Relaxed structures from a DFT study of NH3 adsorbed on hydroxylated bixbyite In2O3(111), with 3.4 bridging OH per nm²

They can include metastable forms and reference structures, such as a clean host or a free molecule. Learned potentials proposed many of the starting structures, and made any amorphous part.

A slab (H15In48NO78), relaxed in r2SCAN+rVV10 with the first 49 atoms held:
142
Lattice="14.3236 0 0 -7.1618 12.4046 0 0 0 28" pbc="T T F"
H 4.276 0.312 5.001
H 11.913 3.546 5
H 5.291 8.563 5
H 0.086 6.326 5.257
H -1.729 9.163 5.256
H 1.632 9.319 5.257
O 4.125 0.157 5.938
O 12.12 3.493 5.937
O 5.232 8.755 5.94
O -0.043 6.332 6.211
O 1.694 9.202 6.211
O -1.659 9.272 6.21
O 3.449 5.996 6.622
O -3.696 6.417 6.621
O 0.241 12.394 6.621
O 8.838 3.029 6.812
O 5.363 3.233 6.812
O 7.277 6.14 6.812
O 10.528 0.131 6.859
O 2.008 3.218 6.858
O 8.942 9.053 6.859
In -1.904 5.331 7.169
In 3.492 8.091 7.17
In -1.595 11.385 7.169
In 3.666 1.933 7.328
In 7.031 1.986 7.265
In 10.812 2.209 7.328
In 9.084 5.096 7.264
In 5.364 5.319 7.264
In 7 8.26 7.328
In -0.003 8.269 7.389
In 1.7 5.216 7.525
In -3.497 8.32 7.525
In 1.79 11.269 7.525
In 0.347 2.245 7.673
In -5.394 10.978 7.673
In 5.04 11.583 7.672
O 1.87 0.644 7.817
O 12.826 1.298 7.816
O 6.782 10.46 7.818
O -0.257 4.351 8.133
O 3.517 10.007 8.134
O -3.268 10.448 8.133
O 5.279 0.783 8.196
O 11.002 4.181 8.196
O 5.197 7.437 8.195
O -1.653 7.294 8.305
O 1.667 7.327 8.305
O -0.021 10.185 8.306
O 7.318 2.256 9.322
O 5.459 4.942 9.323
O 8.725 5.216 9.329
O 10.553 1.846 9.523
O 3.478 2.343 9.523
O 7.449 8.219 9.525
O 1.938 4.881 9.688
O -3.907 8.28 9.688
O 1.964 11.639 9.696
O 0.291 2.02 9.848
O -5.562 11.14 9.849
O 5.251 11.645 9.853
In 2.056 0.873 10.168
In 5.41 1.29 10.199
In 12.535 1.344 10.164
In 10.508 4.054 10.205
In 5.567 7.072 10.202
In 6.883 10.188 10.164
In 0.002 4.139 10.312
In -3.582 10.334 10.309
In 3.563 10.325 10.339
In 8.76 1.2 10.449
In 7.165 4.138 10.364
In 3.821 4.218 10.449
In 1.792 6.929 10.461
In 8.905 6.991 10.462
In -2.055 7.396 10.451
In 0.276 10.486 10.467
O -0.292 6.252 10.773
O 1.895 9.016 10.813
O -1.608 9.53 10.761
O -1.931 3.385 10.949
O 5.194 9.041 10.941
O -3.267 12.385 10.948
O 6.874 0.068 11.109
O 10.852 5.934 11.134
O 3.772 6.405 11.11
O 5.609 3.04 11.374
O 8.893 3.332 11.372
O 6.997 6.037 11.379
O 12.648 0.94 12.31
O 1.649 0.979 12.314
O 7.183 10.479 12.314
O 9.139 0.841 12.452
O 0.27 3.943 12.492
O 3.336 4.054 12.452
O 9.033 7.486 12.462
O -3.876 10.199 12.49
O 3.597 10.64 12.547
O 1.506 6.943 12.809
O -1.848 7.636 12.818
O 0.361 10.263 12.756
In -0.346 6.03 12.946
In -1.756 9.708 12.934
In 2.089 9.046 13.041
In -1.689 3.054 13.109
In 5.38 9.389 13.102
In -3.677 12.344 13.111
In 7.16 12.401 13.21
In 7.314 0.025 13.288
In 3.532 6.023 13.306
In -3.661 6.353 13.326
In 10.844 0.178 13.45
In 8.973 2.961 13.438
In 5.244 3.149 13.444
In 1.899 2.931 13.463
In 7.291 6.285 13.452
In 8.765 9.294 13.467
O 3.871 8.067 13.727
O -2.001 5.056 13.776
O -1.79 11.626 13.784
O 7.069 2.119 13.896
O 8.972 5.051 13.895
O 5.496 5.205 13.898
O 3.681 1.835 14.048
O 10.893 2.267 14.043
O 6.942 8.298 14.06
O 0.029 1.94 14.402
O -5.493 11.408 14.403
O 5.473 11.479 14.415
O 2.212 4.758 14.723
O -4.101 8.121 14.714
O 1.919 12.072 14.832
N 1.715 9.333 15.283
H -0.111 1.952 15.355
H 1.785 10.36 15.389
H 5.553 11.386 15.37
H -5.413 11.525 15.356
H 9.008 0.314 15.543
H 2.522 4.638 15.625
H -4.304 7.929 15.634
H 0.831 9.015 15.661
H 2.474 8.863 15.763

A slab (H15In48NO78), relaxed in r2SCAN+rVV10 with the first 49 atoms held:
142
Lattice="14.3236 0 0 -7.1618 12.4046 0 0 0 28" pbc="T T F"
H 4.276 0.312 5.001
H 11.913 3.546 5
H 5.291 8.563 5
H 0.086 6.326 5.257
H -1.729 9.163 5.256
H 1.632 9.319 5.257
O 4.125 0.157 5.938
O 12.12 3.493 5.937
O 5.232 8.755 5.94
O -0.043 6.332 6.211
O 1.694 9.202 6.211
O -1.659 9.272 6.21
O 3.449 5.996 6.622
O -3.696 6.417 6.621
O 0.241 12.394 6.621
O 8.838 3.029 6.812
O 5.363 3.233 6.812
O 7.277 6.14 6.812
O 10.528 0.131 6.859
O 2.008 3.218 6.858
O 8.942 9.053 6.859
In -1.904 5.331 7.169
In 3.492 8.091 7.17
In -1.595 11.385 7.169
In 3.666 1.933 7.328
In 7.031 1.986 7.265
In 10.812 2.209 7.328
In 9.084 5.096 7.264
In 5.364 5.319 7.264
In 7 8.26 7.328
In -0.003 8.269 7.389
In 1.7 5.216 7.525
In -3.497 8.32 7.525
In 1.79 11.269 7.525
In 0.347 2.245 7.673
In -5.394 10.978 7.673
In 5.04 11.583 7.672
O 1.87 0.644 7.817
O 12.826 1.298 7.816
O 6.782 10.46 7.818
O -0.257 4.351 8.133
O 3.517 10.007 8.134
O -3.268 10.448 8.133
O 5.279 0.783 8.196
O 11.002 4.181 8.196
O 5.197 7.437 8.195
O -1.653 7.294 8.305
O 1.667 7.327 8.305
O -0.021 10.185 8.306
O 7.31 2.257 9.324
O 5.44 4.948 9.329
O 8.707 5.21 9.321
O 10.551 1.842 9.523
O 3.477 2.342 9.525
O 7.444 8.217 9.523
O 1.94 4.881 9.688
O -3.905 8.287 9.695
O 1.961 11.644 9.689
O 0.29 2.018 9.848
O 5.263 11.647 9.848
O -5.553 11.131 9.854
In 2.055 0.867 10.164
In 5.412 1.286 10.203
In 12.536 1.344 10.168
In 10.497 4.041 10.199
In 5.554 7.073 10.205
In 6.888 10.185 10.165
In 0 4.136 10.309
In -3.566 10.328 10.339
In 3.572 10.338 10.312
In 7.153 4.137 10.364
In 8.9 6.987 10.449
In 8.755 1.201 10.45
In 3.813 4.217 10.461
In 1.78 6.928 10.45
In -2.062 7.402 10.466
In 0.262 10.494 10.462
O -0.292 6.247 10.76
O 1.89 9.026 10.773
O -1.597 9.538 10.812
O -1.935 3.384 10.948
O 5.192 9.04 10.949
O -3.269 12.383 10.942
O 6.886 0.065 11.111
O 10.823 5.919 11.108
O 3.754 6.432 11.134
O 5.593 3.042 11.379
O 8.882 3.338 11.374
O 6.988 6.036 11.371
O 12.647 0.939 12.314
O 1.653 0.982 12.314
O 7.182 10.484 12.309
O 9.14 0.862 12.452
O 0.263 3.949 12.489
O 3.32 4.08 12.462
O 9.021 7.494 12.452
O -3.854 10.2 12.546
O 3.608 10.668 12.492
O 1.469 6.987 12.818
O -1.911 7.585 12.753
O 0.393 10.238 12.808
In -0.372 6.03 12.932
In 2.11 9.091 12.946
In -1.721 9.691 13.04
In -1.694 3.049 13.111
In 5.358 9.416 13.109
In -3.663 12.369 13.103
In 0.001 0.001 13.21
In 7.337 0.047 13.307
In 3.486 6.058 13.325
In 10.641 6.323 13.287
In 8.97 2.967 13.445
In 7.269 6.29 13.438
In 8.744 9.303 13.45
In 10.832 0.179 13.463
In 1.889 2.944 13.467
In 5.231 3.172 13.452
O -1.764 11.721 13.73
O -2.015 5.042 13.784
O 3.78 8.144 13.776
O 7.064 2.157 13.898
O 8.95 5.063 13.896
O 5.459 5.245 13.895
O 10.89 2.27 14.048
O 6.91 8.301 14.044
O 3.663 1.863 14.06
O 0.025 1.944 14.403
O -5.519 11.406 14.415
O 5.464 11.46 14.402
O 2.176 4.792 14.714
O 1.931 11.942 14.724
O -4.253 8.033 14.83
N -1.765 9.205 15.277
H -0.117 1.955 15.356
H -2.696 8.767 15.386
H 5.524 11.333 15.355
H -5.476 11.522 15.369
H 9.549 7.647 15.543
H 2.446 4.711 15.634
H -1.058 8.578 15.638
H 1.881 12.271 15.626
H -1.717 10.087 15.773

A slab (H15In48NO78), relaxed in r2SCAN+rVV10 with the first 49 atoms held:
142
Lattice="14.3236 0 0 -7.1618 12.4046 0 0 0 28" pbc="T T F"
H 4.276 0.312 5.001
H 11.913 3.546 5
H 5.291 8.563 5
H 0.086 6.326 5.257
H -1.729 9.163 5.256
H 1.632 9.319 5.257
O 4.125 0.157 5.938
O 12.12 3.493 5.937
O 5.232 8.755 5.94
O -0.043 6.332 6.211
O 1.694 9.202 6.211
O -1.659 9.272 6.21
O 3.449 5.996 6.622
O -3.696 6.417 6.621
O 0.241 12.394 6.621
O 8.838 3.029 6.812
O 5.363 3.233 6.812
O 7.277 6.14 6.812
O 10.528 0.131 6.859
O 2.008 3.218 6.858
O 8.942 9.053 6.859
In -1.904 5.331 7.169
In 3.492 8.091 7.17
In -1.595 11.385 7.169
In 3.666 1.933 7.328
In 7.031 1.986 7.265
In 10.812 2.209 7.328
In 9.084 5.096 7.264
In 5.364 5.319 7.264
In 7 8.26 7.328
In -0.003 8.269 7.389
In 1.7 5.216 7.525
In -3.497 8.32 7.525
In 1.79 11.269 7.525
In 0.347 2.245 7.673
In -5.394 10.978 7.673
In 5.04 11.583 7.672
O 1.87 0.644 7.817
O 12.826 1.298 7.816
O 6.782 10.46 7.818
O -0.257 4.351 8.133
O 3.517 10.007 8.134
O -3.268 10.448 8.133
O 5.279 0.783 8.196
O 11.002 4.181 8.196
O 5.197 7.437 8.195
O -1.653 7.294 8.305
O 1.667 7.327 8.305
O -0.021 10.185 8.306
O 7.312 2.246 9.329
O 5.445 4.945 9.329
O 8.72 5.212 9.329
O 10.549 1.844 9.524
O 3.479 2.342 9.526
O 7.447 8.217 9.527
O 1.945 4.886 9.686
O -3.907 8.277 9.691
O 1.959 11.646 9.691
O 0.289 2.021 9.846
O -5.56 11.137 9.848
O 5.261 11.644 9.844
In 2.055 0.872 10.172
In 5.413 1.282 10.207
In 12.535 1.342 10.16
In 10.501 4.049 10.205
In 5.561 7.07 10.206
In 6.887 10.186 10.175
In 0.004 4.143 10.306
In -3.581 10.331 10.313
In 3.574 10.335 10.313
In 7.157 4.135 10.365
In 8.758 1.198 10.462
In 3.815 4.215 10.469
In 1.787 6.928 10.455
In 8.901 6.987 10.465
In -2.059 7.392 10.454
In 0.266 10.488 10.456
O -0.293 6.259 10.77
O 1.891 9.027 10.774
O -1.605 9.527 10.777
O -1.932 3.386 10.941
O 5.193 9.036 10.95
O -3.263 12.38 10.947
O 6.877 0.049 11.133
O 10.846 5.927 11.139
O 3.763 6.422 11.135
O 5.597 3.041 11.377
O 8.886 3.331 11.376
O 6.994 6.032 11.377
O 12.627 0.929 12.299
O 1.65 0.974 12.308
O 7.176 10.492 12.32
O 9.132 0.853 12.468
O 0.277 3.971 12.468
O 3.319 4.067 12.472
O 9.024 7.482 12.467
O -3.882 10.194 12.49
O 3.606 10.662 12.489
O 1.489 6.985 12.805
O -1.865 7.617 12.815
O 0.367 10.205 12.807
In -0.346 6.032 12.951
In 2.109 9.089 12.954
In -1.77 9.686 12.955
In -1.664 3.039 13.084
In 5.361 9.413 13.113
In -3.68 12.343 13.111
In -0.008 0.015 13.228
In 7.324 0.005 13.326
In 3.494 6.051 13.329
In 10.655 6.341 13.329
In 8.959 2.95 13.445
In 7.283 6.284 13.45
In 10.835 0.173 13.459
In 1.877 2.928 13.48
In 5.226 3.162 13.45
In 8.748 9.298 13.464
O -1.994 5.039 13.803
O 3.784 8.141 13.778
O -1.787 11.611 13.775
O 7.05 2.12 13.893
O 8.963 5.045 13.9
O 5.468 5.233 13.893
O 3.673 1.835 14.044
O 6.912 8.297 14.042
O 10.897 2.274 14.058
O 0.031 1.947 14.359
O -5.497 11.405 14.402
O 5.453 11.466 14.407
O 2.161 4.792 14.703
O -4.115 8.12 14.705
O 1.927 11.905 14.697
H -0.359 2.172 15.245
H 5.524 11.366 15.362
H -5.426 11.542 15.353
H 2.362 4.74 15.641
H -4.26 7.971 15.643
H 1.861 12.056 15.644
H 11.833 2.697 15.878
H -1.556 3.996 16.1
N -1.613 3.002 16.307
H 12.635 2.9 17.311
